Relaxed surfaces of Ag3ZnF6 (P21/c)

Miller indices refer to the conventional cell with roughly a = 5.6 Å, b = 5.9 Å, c = 10.4 Å, beta = 122.0°. A slab's termination, or an adsorbate's site, needn't be the most stable one. Unless it was free, the lattice is the bulk crystal's, which may come from another functional.

A (21-2) slab (36 Ag, 72 F and 12 Zn atoms, net moment 1.5 μB), relaxed in r2SCAN+rVV10 with the first 51 atoms held:
120
Lattice="8.6582 0 0 -0.3386 12.6036 0 0 0 29.1688" pbc="T T F"
F 6.205 5.089 11.84
F 8.037 9.166 12.027
F 6.951 1.833 12.062
F 4.798 9.187 12.068
Ag 6.428 7.436 12.245
F 0.639 3.402 12.312
F 3.877 3.447 12.302
Zn 0.169 1.431 12.48
Ag 4.498 1.431 12.48
F 8.02 12.065 12.648
Ag 2.231 8.03 12.715
F 4.781 12.019 12.658
F 2.046 1.029 12.898
F 0.621 6.301 12.932
F 3.86 6.279 12.891
F 2.453 10.378 13.119
Ag 6.729 3.639 13.616
Ag 0 10.311 13.695
Zn 4.329 10.311 13.695
Ag 2.268 4.38 13.775
F 6.205 10.244 14.271
F 5.137 1.739 14.499
F 8.375 1.718 14.458
F 6.951 6.989 14.493
F 0.639 8.557 14.743
F 3.877 8.603 14.733
Ag 6.428 12.592 14.676
Zn 0.169 6.587 14.911
Ag 4.498 6.587 14.911
Ag 2.569 0.582 15.146
F 5.12 4.571 15.088
F 8.358 4.617 15.079
F 2.046 6.185 15.329
F 3.86 11.435 15.322
F 0.621 11.456 15.363
F 2.791 2.93 15.55
Ag 6.729 8.794 16.047
Ag 0.339 2.863 16.126
Zn 4.668 2.863 16.126
Ag 2.268 9.535 16.206
F 6.544 2.796 16.702
F 5.137 6.895 16.93
F 8.375 6.873 16.889
F 6.951 12.144 16.924
Ag 6.766 5.143 17.107
F 0.977 1.109 17.174
F 4.216 1.154 17.164
Zn 0.169 11.742 17.342
Ag 4.498 11.742 17.342
F 5.12 9.727 17.519
F 8.358 9.772 17.51
F 6.675 4.132 7.368
F 8.019 1.748 7.692
F 1.73 3.149 7.671
Zn 8.509 3.635 7.732
Ag 3.906 3.579 7.845
F 0.33 5.548 7.751
F 3.327 5.521 7.755
F 4.704 1.682 7.915
Ag 1.846 6.897 8.102
F 3.281 8.417 8.112
F 0.431 8.459 8.113
Ag 1.766 10.302 8.07
F 2.217 12.445 8.087
Ag 8.634 0.006 8.692
Ag 6.451 5.85 8.801
Zn 4.274 0.05 8.921
F 5.832 12.413 9.266
Ag 6.517 2.139 9.736
F 8.21 3.773 9.739
F 5.001 3.975 9.718
F 6.574 9.177 9.717
F 0.11 10.868 9.859
F 3.587 10.879 9.853
Zn -0.205 8.831 10.039
Ag 4.156 8.83 10.033
Ag 2.137 2.907 10.197
F 4.852 6.845 10.2
F 8.013 6.865 10.253
F 3.744 1.11 10.513
F 1.683 8.557 10.513
F 0.708 1.116 10.558
F 2.483 5.165 10.572
Ag 6.379 11.052 11.134
Zn 4.323 5.135 11.221
Ag 0.051 5.142 11.261
Ag 1.821 11.769 11.328
Ag 2.582 5.757 17.586
F 4.221 4.016 17.742
F 1.026 3.999 17.757
F 2.039 11.39 17.819
F 2.824 8.123 18.039
Ag 7.216 1.479 18.539
Ag 0.356 8.016 18.534
Ag 2.645 2.098 18.6
Zn 4.741 8.022 18.582
F 7.322 4.14 19.164
F 6.634 7.884 19.211
F 8.195 12.013 19.286
Ag 6.781 10.206 19.54
F 5.019 11.84 19.507
F 0.881 6.201 19.559
F 4.337 6.303 19.611
F 5.089 2.045 19.809
Zn 0.586 4.16 19.781
Ag 4.849 4.214 19.752
Ag 2.724 10.522 19.846
F 0.301 2.142 20.069
F 2.481 3.865 20.081
F 4.365 9.006 20.286
F 0.904 9.075 20.258
Ag 1.553 0.234 20.434
Ag 7.003 6.178 20.644
Ag 2.593 7.408 20.709
Zn 5.096 0.492 20.957
F 3.061 12.544 21.534
F 5.604 4.465 21.644
F 8.513 4.659 21.573
Ag 7.292 2.833 21.725
F 6.568 0.797 22.037

A (10-3) slab (48 Ag, 96 F and 16 Zn atoms), relaxed in r2SCAN+rVV10 with the first 76 atoms held:
160
Lattice="11.3998 0 0 0 14.2383 0 0 0 29.588" pbc="T T F"
Ag 3.219 4.149 11.532
Ag 8.919 4.149 11.532
F 1.103 13.758 11.725
F 6.803 13.758 11.725
F 0.185 11.151 12.103
F 5.885 11.151 12.103
F 3.99 13.237 12.155
F 9.689 13.237 12.155
F 1.14 7.376 12.53
F 6.839 7.376 12.53
F 3.035 9.462 12.582
F 8.735 9.462 12.582
F 3.953 6.855 12.96
F 9.653 6.855 12.96
Ag 0.369 2.225 13.153
Ag 6.069 2.225 13.153
Ag 0 5.677 13.16
Ag 5.7 5.677 13.16
Ag 5.331 9.128 13.166
Ag 11.031 9.128 13.166
Zn 0 12.796 13.16
Zn 5.7 12.796 13.16
F 1.747 4.499 13.359
F 7.447 4.499 13.359
F 2.665 1.891 13.737
F 8.365 1.891 13.737
F 4.56 3.978 13.789
F 10.26 3.978 13.789
F 5.515 0.203 14.216
F 11.214 0.203 14.216
F 1.71 12.354 14.165
F 7.41 12.354 14.165
F 4.597 11.833 14.594
F 10.297 11.833 14.594
Zn 2.85 3.536 14.794
Zn 8.55 3.536 14.794
Ag 2.481 7.204 14.788
Ag 8.181 7.204 14.788
Ag 2.85 10.656 14.794
Ag 8.55 10.656 14.794
Ag 3.219 14.107 14.8
Ag 8.919 14.107 14.8
F 1.103 9.478 14.994
F 6.803 9.478 14.994
F 0.185 6.87 15.372
F 5.885 6.87 15.372
F 3.99 8.957 15.423
F 9.689 8.957 15.423
F 1.14 3.095 15.799
F 6.839 3.095 15.799
F 3.035 5.181 15.851
F 8.735 5.181 15.851
F 3.953 2.574 16.229
F 9.653 2.574 16.229
Ag 0 1.396 16.428
Ag 5.7 1.396 16.428
Ag 5.331 4.847 16.435
Ag 11.031 4.847 16.435
Zn 0 8.515 16.428
Zn 5.7 8.515 16.428
Ag 0.369 12.183 16.422
Ag 6.069 12.183 16.422
F 1.747 0.218 16.628
F 7.447 0.218 16.628
F 2.665 11.849 17.006
F 8.365 11.849 17.006
F 4.56 13.935 17.058
F 10.26 13.935 17.058
F 1.71 8.074 17.433
F 7.41 8.074 17.433
F 5.515 10.16 17.485
F 11.214 10.16 17.485
F 4.597 7.553 17.863
F 10.297 7.553 17.863
Ag 2.481 2.923 18.056
Ag 8.181 2.923 18.056
F 2.937 10.189 7.186
F 1.591 6.476 7.964
Ag 3.25 8.233 8.206
F 4.489 6.298 8.302
Zn 2.822 11.65 8.277
F 3.353 13.437 8.294
F 1.426 3.398 8.425
Ag 2.892 4.934 8.382
Ag 2.859 1.365 8.653
F 4.174 3.313 8.752
F 0.405 0.958 8.998
F 5.585 1.093 8.977
F 1.147 11.692 9.238
F 6.737 11.562 9.388
Zn 0.195 2.681 9.81
Ag 6.171 6.454 9.809
F 3.972 11.141 9.814
F 9.825 11.371 9.834
Ag 0.261 6.542 9.888
Ag 5.69 9.884 9.935
Ag 11.392 10.007 9.93
Ag 5.298 13.315 9.868
Ag 10.847 13.403 9.896
Zn 5.652 2.699 9.957
F 7.375 8.654 10.049
F 1.727 8.795 10.067
F 11 4.387 10.435
F 8.32 6.128 10.517
F 4.543 8.211 10.503
F 10.282 8.287 10.533
F 2.577 6.114 10.598
F 7.425 2.363 10.792
F 5.598 4.415 10.84
F 1.715 2.431 11.074
F 10.279 1.912 11.168
Ag 8.137 11.432 11.349
Ag 8.558 0.7 11.527
F 4.508 1.96 11.458
Zn 2.831 7.822 11.508
Zn 8.544 7.828 11.469
Ag 2.84 0.678 11.571
Ag 2.456 11.485 11.607
Ag 8.562 6.393 18.017
Ag 8.943 9.825 17.98
F 6.896 5.105 18.132
Ag 2.842 6.372 18.059
Zn 2.855 13.483 18.12
Zn 8.569 13.49 18.081
Ag 3.261 9.881 18.239
F 1.121 5.162 18.42
F 9.689 4.639 18.513
F 5.801 2.654 18.741
F 3.975 4.709 18.797
F 8.824 0.961 18.99
F 3.077 0.944 19.074
F 1.117 13.024 19.054
F 6.858 13.103 19.086
F 0.41 2.688 19.172
F 9.675 12.52 19.522
F 4.023 12.654 19.538
Zn 5.747 4.37 19.629
Ag 11.14 0.533 19.704
Ag 0.55 7.908 19.692
Ag 6.097 7.995 19.719
Ag 0.008 11.304 19.658
Ag 5.71 11.429 19.652
Ag 5.228 0.619 19.784
Zn 11.205 4.394 19.783
F 1.573 9.937 19.758
F 7.428 10.173 19.774
F 4.667 9.749 20.199
F 10.251 9.62 20.352
F 5.82 5.978 20.606
F 10.995 6.115 20.594
F 7.215 3.751 20.84
Ag 8.536 5.7 20.938
Ag 8.503 2.135 21.21
F 9.962 3.679 21.162
F 6.91 0.768 21.294
F 8.043 7.87 21.286
Zn 8.575 9.656 21.31
Ag 8.152 13.073 21.385
F 9.807 0.596 21.626
F 8.458 11.115 22.404

A (001) slab (24 Ag, 48 F and 8 Zn atoms), relaxed in r2SCAN+rVV10 with the first 40 atoms held:
80
Lattice="5.3861 0 0 0 11.3998 0 0 0 30.4" pbc="T T F"
F 0.938 5.515 11.521
F 0.938 11.214 11.521
Ag 0.318 3.219 11.782
Ag 0.318 8.919 11.782
Ag 3.191 0.369 11.903
Ag 3.191 6.069 11.903
F 2.571 2.665 12.165
F 2.571 8.365 12.165
F 4.873 1.747 13.447
F 4.873 7.447 13.447
F 4.198 4.56 13.472
F 4.198 10.26 13.472
Ag 0.544 0 14.003
Zn 3.237 2.85 14.003
Ag 0.544 5.7 14.003
Zn 3.237 8.55 14.003
F 2.276 1.14 14.534
F 2.276 6.839 14.534
F 1.602 3.953 14.559
F 1.602 9.653 14.559
F 3.904 3.035 15.841
F 3.904 8.735 15.841
Ag 3.284 5.331 16.103
Ag 3.284 11.031 16.103
Ag 0.77 2.481 16.224
Ag 0.77 8.181 16.224
F 0.15 0.185 16.485
F 0.15 5.885 16.485
F 2.452 1.103 17.768
F 1.777 3.99 17.793
F 2.452 6.803 17.768
F 1.777 9.689 17.793
Zn 0.816 0 18.324
Ag 3.509 2.85 18.324
Zn 0.816 5.7 18.324
Ag 3.509 8.55 18.324
F 5.242 1.71 18.854
F 4.567 4.597 18.879
F 5.242 7.41 18.854
F 4.567 10.297 18.879
F 3.306 3.192 7.1
F 3.306 8.892 7.1
F 4.608 0.235 7.753
Ag 5.267 2.389 7.769
F 4.608 5.935 7.753
Ag 5.267 8.089 7.769
Ag 2.731 4.993 7.901
Ag 2.731 10.692 7.901
F 1.681 0.975 8.673
F 1.681 6.675 8.673
F 0.98 4.085 8.804
F 0.98 9.785 8.804
Zn 0.126 5.676 9.693
Zn 0.126 11.376 9.693
Ag 2.687 2.641 9.845
Ag 2.687 8.341 9.845
F 4.835 1.729 10.21
F 3.94 4.609 10.212
F 4.835 7.429 10.21
F 3.94 10.309 10.212
F 1.446 5.521 20.194
F 1.446 11.22 20.194
Ag 0.76 3.216 20.486
Ag 0.76 8.916 20.486
Ag 3.726 0.312 20.602
Ag 3.726 6.012 20.602
F 3.036 2.644 20.68
F 3.036 8.344 20.68
F 5.241 1.778 22.243
F 4.765 4.503 22.248
F 5.241 7.478 22.243
F 4.765 10.203 22.248
Zn 3.584 2.909 22.527
Zn 3.584 8.609 22.527
Ag 1.057 0.081 22.692
Ag 1.057 5.781 22.692
F 2.151 4.058 23.122
F 2.151 9.758 23.122
F 2.71 1.281 23.156
F 2.71 6.981 23.156

A (10-2) slab (36 Ag, 72 F and 12 Zn atoms), relaxed in r2SCAN+rVV10:
120
Lattice="10.4803 0 0 0 11.3998 0 0 0 28.704" pbc="T T F"
F 3.501 3.246 7.62
F 3.501 8.946 7.62
F 0.039 3.337 7.846
F 0.039 9.037 7.846
Zn 1.807 2.87 8.224
Zn 1.807 8.57 8.224
F 7.141 1.669 8.726
F 7.141 7.369 8.726
Ag 5.388 3.27 8.842
Ag 9.968 5.302 8.803
Ag 5.388 8.97 8.842
Ag 9.968 11.002 8.803
F 1.56 1.044 8.859
F 1.56 6.744 8.859
F 7.449 4.48 9.152
F 7.449 10.18 9.152
Ag 8.495 2.8 9.798
Ag 8.495 8.5 9.798
F 1.891 3.95 9.885
F 1.891 9.65 9.885
Ag 2.982 0.027 10.114
Ag 2.982 5.727 10.114
F 4.065 1.813 10.346
F 4.065 7.513 10.346
F 9.563 1.084 10.498
F 9.563 6.784 10.498
Ag 6.463 0.339 10.572
Ag 6.463 6.039 10.572
F 4.544 4.606 11.025
F 4.544 10.306 11.025
F 9.767 3.942 11.083
F 9.767 9.642 11.083
Ag 1.092 2.424 11.408
F 6.491 2.628 11.403
Ag 1.092 8.124 11.408
F 6.491 8.328 11.403
F 1.278 0.154 11.954
Zn 4.654 2.829 12.028
F 1.278 5.854 11.954
Zn 4.654 8.529 12.028
Zn 9.809 5.639 12.199
Zn 9.809 11.338 12.199
F 7.868 5.48 12.421
F 7.868 11.18 12.421
F 2.85 2.995 12.815
F 2.85 8.695 12.815
F 4.813 1.089 13.09
Ag 7.977 3.168 13.123
F 4.813 6.789 13.09
Ag 7.977 8.868 13.123
F 9.824 1.651 13.309
F 9.824 7.351 13.309
Ag 2.944 5.293 13.519
Ag 2.944 10.993 13.519
F 5.229 3.877 13.712
F 5.229 9.576 13.712
F 10.134 4.52 13.863
F 10.134 10.22 13.863
Ag 6.217 5.661 14.238
Ag 6.217 11.361 14.238
Ag 0.728 2.811 14.471
Ag 0.728 8.511 14.471
F 7.29 1.67 14.847
F 7.29 7.37 14.847
F 1.716 1.027 14.996
F 1.716 6.727 14.996
Ag 4.002 2.442 15.188
Ag 4.002 8.142 15.188
F 7.599 4.5 15.402
F 7.599 10.2 15.402
Ag 9.447 0.317 15.588
F 2.133 3.939 15.617
Ag 9.447 6.017 15.588
F 2.133 9.639 15.617
F 4.096 0.146 15.893
F 4.096 5.846 15.893
F 9.557 2.629 16.289
F 9.557 8.329 16.289
Zn 7.615 2.787 16.511
Zn 7.615 8.487 16.511
Zn 2.292 5.679 16.68
Zn 2.292 11.379 16.68
F 5.666 3.002 16.755
F 5.666 8.702 16.755
Ag 5.851 5.271 17.305
F 0.455 5.477 17.306
Ag 5.851 10.971 17.305
F 0.455 11.177 17.306
F 7.657 1.09 17.627
F 7.657 6.79 17.627
F 2.4 1.756 17.684
F 2.4 7.456 17.684
Ag 0.481 3.188 18.136
Ag 0.481 8.888 18.136
F 7.863 3.931 18.213
F 7.863 9.631 18.213
F 2.881 4.663 18.361
F 2.881 10.363 18.361
Ag 3.963 2.877 18.595
Ag 3.963 8.577 18.595
F 5.054 1.1 18.826
F 5.054 6.8 18.826
Ag 8.93 5.648 18.911
Ag 8.93 11.348 18.911
F 9.977 1.628 19.555
F 9.977 7.327 19.555
Ag 1.558 0.418 19.863
Ag 7.455 2.449 19.907
F 5.385 3.894 19.851
Ag 1.558 6.118 19.863
Ag 7.455 8.149 19.907
F 5.385 9.594 19.851
F 10.284 4.518 19.982
F 10.284 10.218 19.982
Zn 5.137 0.019 20.488
Zn 5.137 5.719 20.488
F 6.905 0.487 20.866
F 6.905 6.187 20.866
F 3.441 0.394 21.089
F 3.441 6.094 21.089

A (10-2) slab (36 Ag, 72 F and 12 Zn atoms), relaxed in r2SCAN+rVV10 with the first 44 atoms held:
120
Lattice="10.4803 0 0 0 11.3998 0 0 0 27.7225" pbc="T T F"
Ag 3.048 0 11.641
Ag 8.288 2.85 11.641
Ag 3.048 5.7 11.641
Ag 8.288 8.55 11.641
F 9.345 1.103 12.198
F 4.104 1.747 12.198
F 9.345 6.803 12.198
F 4.104 7.447 12.198
Ag 6.329 0.369 12.711
Ag 1.089 2.481 12.711
Ag 6.329 6.069 12.711
Ag 1.089 8.181 12.711
F 9.706 3.99 12.769
F 4.466 4.56 12.769
F 9.706 9.689 12.769
F 4.466 10.26 12.769
F 1.224 0.185 13.37
F 6.464 2.665 13.37
F 1.224 5.885 13.37
F 6.464 8.365 13.37
Zn 9.812 0 13.861
Zn 4.572 2.85 13.861
Zn 9.812 5.7 13.861
Zn 4.572 8.55 13.861
F 2.679 3.035 14.352
F 7.919 5.515 14.352
F 2.679 8.735 14.352
F 7.919 11.214 14.352
F 4.678 1.14 14.954
F 9.918 1.71 14.954
Ag 8.054 3.219 15.011
Ag 2.814 5.331 15.011
F 4.678 6.839 14.954
F 9.918 7.41 14.954
Ag 8.054 8.919 15.011
Ag 2.814 11.031 15.011
F 5.039 3.953 15.524
F 10.279 4.597 15.524
F 5.039 9.653 15.524
F 10.279 10.297 15.524
Ag 6.095 0 16.082
Ag 0.855 2.85 16.082
Ag 6.095 5.7 16.082
Ag 0.855 8.55 16.082
Ag 10.246 5.326 7.809
Ag 10.246 11.027 7.809
F 1.315 1.351 7.855
F 6.707 1.57 7.912
F 7.912 4.622 7.909
F 1.315 7.051 7.855
F 6.707 7.27 7.912
F 7.912 10.322 7.909
F 1.895 4.251 7.965
F 1.895 9.951 7.965
Ag 3.132 0.253 8.462
Ag 3.132 5.953 8.462
Ag 8.33 2.687 8.59
Ag 8.331 8.387 8.59
F 3.658 2.213 9.149
F 3.658 7.913 9.149
Zn 6.888 0.118 9.227
Zn 1.689 2.762 9.248
F 5.011 5.147 9.212
Zn 6.889 5.818 9.227
Zn 1.689 8.462 9.248
F 5.011 10.847 9.212
F 8.921 0.845 9.387
F 10.193 3.355 9.411
F 8.921 6.544 9.387
F 10.193 9.055 9.411
F 1.517 1.26 10.596
Ag 4.996 3.295 10.616
F 1.517 6.96 10.596
Ag 4.996 8.995 10.616
F 6.688 1.583 10.651
F 7.207 4.535 10.738
F 6.688 7.283 10.651
F 7.207 10.235 10.738
Ag 10.331 5.272 10.759
Ag 10.331 10.972 10.759
F 1.988 3.967 10.855
F 1.988 9.667 10.855
F 1.916 1.116 16.87
F 1.917 6.816 16.87
F 7.179 1.686 16.983
Ag 4.054 2.421 16.964
F 7.179 7.386 16.983
Ag 4.054 8.121 16.964
Ag 9.389 0.444 17.106
F 2.389 4.109 17.128
F 7.698 4.433 17.074
Ag 9.389 6.144 17.106
F 2.389 9.809 17.127
F 7.698 10.133 17.074
F 4.194 0.505 18.313
F 5.464 3.693 18.337
F 4.194 6.205 18.313
F 5.464 9.393 18.337
F 9.375 2.292 18.515
Zn 7.499 2.966 18.495
Zn 2.216 5.611 18.475
F 9.375 7.992 18.515
Zn 7.499 8.666 18.495
Zn 2.216 11.311 18.475
F 0.245 5.06 18.573
F 0.245 10.76 18.573
Ag 6.055 5.534 19.132
Ag 6.055 11.234 19.132
Ag 0.774 3.101 19.262
Ag 0.774 8.801 19.262
F 2.011 1.399 19.759
F 6.475 1.769 19.812
F 7.676 4.418 19.812
F 2.011 7.099 19.76
F 6.475 7.469 19.812
F 7.676 10.118 19.812
Ag 4.138 2.476 19.912
F 2.59 4.201 19.868
Ag 4.138 8.176 19.912
F 2.59 9.901 19.868

A (10-1) slab (24 Ag, 48 F and 8 Zn atoms), relaxed in r2SCAN+rVV10:
80
Lattice="8.6582 0 0 0 11.3998 0 0 0 24.5037" pbc="T T F"
F 7.854 4.095 7.314
F 7.854 9.795 7.314
F 4.545 3.787 7.694
F 4.545 9.487 7.694
Ag 6.529 2.573 7.938
F 2.317 5.512 7.879
Ag 6.529 8.273 7.938
F 2.317 11.212 7.879
Ag 8.579 0.101 8.167
Ag 8.579 5.801 8.167
F 6.026 0.458 8.388
F 6.026 6.158 8.388
Ag 2.291 3.208 8.484
Zn 4.176 5.53 8.461
Ag 2.291 8.908 8.484
Zn 4.176 11.23 8.461
F 0.499 1.901 9.08
F 0.499 7.6 9.08
F 3.787 1.575 9.382
F 3.787 7.275 9.382
F 0.548 4.562 10.03
F 0.548 10.262 10.03
F 6.847 3.065 10.25
F 3.904 4.619 10.253
F 6.847 8.765 10.25
F 3.904 10.318 10.253
Ag 6.709 5.334 10.719
Ag 6.709 11.033 10.719
Ag 2.117 0.315 10.918
Zn 0.064 2.835 10.888
Ag 2.117 6.015 10.918
Zn 0.064 8.535 10.888
Ag 4.52 2.769 11.046
Ag 4.52 8.469 11.046
F 1.965 2.603 11.398
F 1.965 8.303 11.398
F 8.24 1.099 11.778
F 8.24 6.799 11.778
F 5.248 1.005 11.908
F 5.248 6.705 11.908
F 8.238 3.853 12.59
F 8.238 9.553 12.59
F 5.244 3.948 12.717
F 5.244 9.648 12.717
F 2.863 5.454 13.099
F 2.863 11.154 13.099
Ag 0.307 5.618 13.449
Ag 0.307 11.318 13.449
Ag 2.711 3.164 13.58
Zn 4.764 5.684 13.609
Ag 2.711 8.864 13.58
Zn 4.764 11.384 13.609
Ag 6.776 2.479 13.772
Ag 6.776 8.179 13.772
F 6.639 0.21 14.245
F 0.92 1.769 14.242
F 6.639 5.91 14.245
F 0.92 7.469 14.242
F 4.283 1.712 14.468
F 4.283 7.412 14.468
F 1.047 4.427 15.114
F 1.047 10.127 15.114
F 4.325 4.753 15.419
F 4.325 10.452 15.419
Ag 2.534 0.358 16.015
Zn 0.651 2.681 16.033
Ag 2.534 6.058 16.015
Zn 0.651 8.38 16.033
F 7.46 3.309 16.102
F 7.46 9.009 16.102
Ag 4.908 2.954 16.33
Ag 4.908 8.654 16.33
F 2.511 2.66 16.615
Ag 6.954 5.423 16.561
F 2.511 8.36 16.615
Ag 6.954 11.123 16.561
F 0.285 0.935 16.801
F 0.285 6.635 16.801
F 5.629 1.247 17.185
F 5.629 6.947 17.185

A (21-2) slab (36 Ag, 72 F and 12 Zn atoms, net moment 2 μB), relaxed in r2SCAN+rVV10 with the first 49 atoms held:
120
Lattice="8.6582 0 0 -0.3386 12.6036 0 0 0 28.9513" pbc="T T F"
F 6.205 5.089 11.84
F 8.037 9.166 12.027
F 6.951 1.833 12.062
F 4.798 9.187 12.068
Ag 6.428 7.436 12.245
F 0.639 3.402 12.312
F 3.877 3.447 12.302
Zn 0.169 1.431 12.48
Ag 4.498 1.431 12.48
F 8.02 12.065 12.648
Ag 2.231 8.03 12.715
F 4.781 12.019 12.658
F 2.046 1.029 12.898
F 0.621 6.301 12.932
F 3.86 6.279 12.891
F 2.453 10.378 13.119
Ag 6.729 3.639 13.616
Ag 0 10.311 13.695
Zn 4.329 10.311 13.695
Ag 2.268 4.38 13.775
F 6.205 10.244 14.271
F 5.137 1.739 14.499
F 8.375 1.718 14.458
F 6.951 6.989 14.493
F 0.639 8.557 14.743
F 3.877 8.603 14.733
Ag 6.428 12.592 14.676
Zn 0.169 6.587 14.911
Ag 4.498 6.587 14.911
Ag 2.569 0.582 15.146
F 5.12 4.571 15.088
F 8.358 4.617 15.079
F 2.046 6.185 15.329
F 3.86 11.435 15.322
F 0.621 11.456 15.363
F 2.791 2.93 15.55
Ag 6.729 8.794 16.047
Ag 0.339 2.863 16.126
Zn 4.668 2.863 16.126
Ag 2.268 9.535 16.206
F 6.544 2.796 16.702
F 5.137 6.895 16.93
F 8.375 6.873 16.889
F 6.951 12.144 16.924
Ag 6.766 5.143 17.107
F 0.977 1.109 17.174
F 4.216 1.154 17.164
Zn 0.169 11.742 17.342
Ag 4.498 11.742 17.342
F 3.987 11.426 7.237
F 1.718 3.259 7.279
F 6.761 4.196 7.348
F 8.075 1.781 7.737
Zn -0.093 3.715 7.694
F 3.273 5.612 7.812
F 0.315 5.673 7.806
F 4.593 1.764 7.945
Ag 3.7 3.632 7.981
Ag 5.554 10.15 7.99
Ag 1.891 10.42 7.956
Ag 1.836 7.035 8.078
F 3.385 8.474 8.091
F 0.447 8.626 8.077
F 2.136 0.074 8.45
Ag 8.565 0.043 8.706
Zn 4.176 0.053 8.758
Ag 6.499 5.89 8.811
F 6.008 12.399 9.131
F 6.625 9.063 9.516
F 5.002 4.051 9.627
Ag 6.476 2.21 9.746
F 8.307 3.773 9.706
F -0.005 10.894 9.803
Zn -0.152 8.858 10.039
F 3.607 10.96 9.95
Ag 4.056 8.829 10.115
F 4.868 6.86 10.213
Ag 2.182 2.825 10.299
F 8.062 6.905 10.271
F 3.919 1.092 10.453
F 1.708 8.6 10.489
F 0.684 1.12 10.595
F 2.5 5.107 10.564
Zn 4.33 5.148 11.229
Ag 6.358 11.079 11.159
Ag 0.072 5.143 11.254
Ag 1.817 11.797 11.3
F 5.131 9.729 17.424
F -0.19 9.757 17.473
Ag 2.609 5.633 17.616
F 2.111 11.429 17.648
F 4.22 3.958 17.735
F 1.033 3.884 17.835
F 2.767 7.987 17.997
Ag 7.172 1.536 18.47
Ag 0.251 7.986 18.563
Zn 4.641 8.134 18.61
Ag 2.662 1.985 18.734
F 7.236 3.758 19.085
F 5.49 12.283 19.161
F 6.513 8.106 19.274
F 0.344 6.082 19.413
F 0.121 11.586 19.475
Ag 6.755 10.315 19.693
F 4.534 6.446 19.753
Ag 2.085 10.571 19.826
Ag 4.713 3.656 19.937
Zn 0.444 4.068 19.875
F 4.019 9.617 19.921
F 0.752 2.1 20.08
F 2.414 4.357 20.169
Ag 6.586 5.816 20.366
F 1.064 8.728 20.387
F 3.242 0.006 20.459
Ag 2.391 6.726 20.464
Zn 5.034 0.137 20.908
Ag 8.056 0.674 20.962
F 5.669 1.926 21.001
F 8.132 4.695 21.429
F 6.171 11.868 21.717

A (21-2) slab (36 Ag, 72 F and 12 Zn atoms, net moment 1.5 μB), relaxed in r2SCAN+rVV10 with the first 49 atoms held:
120
Lattice="8.6582 0 0 -0.3386 12.6036 0 0 0 28.9513" pbc="T T F"
F 6.205 5.089 11.84
F 8.037 9.166 12.027
F 6.951 1.833 12.062
F 4.798 9.187 12.068
Ag 6.428 7.436 12.245
F 0.639 3.402 12.312
F 3.877 3.447 12.302
Zn 0.169 1.431 12.48
Ag 4.498 1.431 12.48
F 8.02 12.065 12.648
Ag 2.231 8.03 12.715
F 4.781 12.019 12.658
F 2.046 1.029 12.898
F 0.621 6.301 12.932
F 3.86 6.279 12.891
F 2.453 10.378 13.119
Ag 6.729 3.639 13.616
Ag 0 10.311 13.695
Zn 4.329 10.311 13.695
Ag 2.268 4.38 13.775
F 6.205 10.244 14.271
F 5.137 1.739 14.499
F 8.375 1.718 14.458
F 6.951 6.989 14.493
F 0.639 8.557 14.743
F 3.877 8.603 14.733
Ag 6.428 12.592 14.676
Zn 0.169 6.587 14.911
Ag 4.498 6.587 14.911
Ag 2.569 0.582 15.146
F 5.12 4.571 15.088
F 8.358 4.617 15.079
F 2.046 6.185 15.329
F 3.86 11.435 15.322
F 0.621 11.456 15.363
F 2.791 2.93 15.55
Ag 6.729 8.794 16.047
Ag 0.339 2.863 16.126
Zn 4.668 2.863 16.126
Ag 2.268 9.535 16.206
F 6.544 2.796 16.702
F 5.137 6.895 16.93
F 8.375 6.873 16.889
F 6.951 12.144 16.924
Ag 6.766 5.143 17.107
F 0.977 1.109 17.174
F 4.216 1.154 17.164
Zn 0.169 11.742 17.342
Ag 4.498 11.742 17.342
F 4.003 11.406 7.242
F 6.748 4.235 7.328
F 1.713 3.241 7.38
F 8.028 1.8 7.733
Zn 8.54 3.714 7.702
F 3.291 5.607 7.803
F 0.328 5.662 7.816
F 4.618 1.766 7.945
Ag 1.883 10.434 7.945
Ag 3.746 3.635 7.96
Ag 5.568 10.156 8.008
Ag 1.848 7.026 8.074
F 3.38 8.477 8.084
F 0.462 8.622 8.073
F 2.188 0.07 8.48
Ag 8.557 0.035 8.696
Zn 4.189 0.049 8.767
Ag 6.48 5.91 8.8
F 5.919 12.399 9.186
F 6.631 9.031 9.499
F 5.028 4.048 9.64
Ag 6.483 2.181 9.746
F 8.266 3.779 9.716
F 0.008 10.866 9.818
Zn -0.143 8.847 10.033
F 3.569 10.933 9.969
Ag 4.053 8.83 10.111
Ag 2.159 2.819 10.241
F 4.854 6.861 10.221
F 8.041 6.898 10.28
F 3.903 1.106 10.467
F 1.707 8.514 10.491
F 0.669 1.119 10.592
F 2.498 5.088 10.56
Zn 4.328 5.138 11.223
Ag 6.369 11.066 11.155
Ag 0.072 5.143 11.252
Ag 1.813 11.813 11.295
F -0.167 9.744 17.448
F 5.13 9.731 17.397
Ag 2.607 5.639 17.62
F 2.116 11.44 17.637
F 4.222 3.967 17.73
F 1.043 3.885 17.829
F 2.779 7.982 17.989
Ag 7.181 1.535 18.466
Ag 0.259 7.984 18.563
Zn 4.652 8.143 18.61
Ag 2.66 1.947 18.746
F 7.241 3.753 19.071
F 6.533 8.09 19.248
F 5.479 12.304 19.16
F 0.333 6.078 19.413
F 0.06 11.607 19.429
Ag 6.722 10.31 19.704
F 4.541 6.444 19.751
Ag 2.1 10.58 19.824
Ag 4.697 3.63 19.926
Zn 0.45 4.072 19.869
F 4.095 9.624 19.906
F 0.753 2.108 20.078
F 2.418 4.373 20.164
Ag 6.573 5.793 20.356
F 1.067 8.712 20.384
F 3.234 0.047 20.484
Ag 2.397 6.737 20.453
Zn 5.031 0.146 20.915
Ag 8.055 0.677 20.962
F 5.678 1.937 21.002
F 8.119 4.686 21.42
F 6.165 11.876 21.722
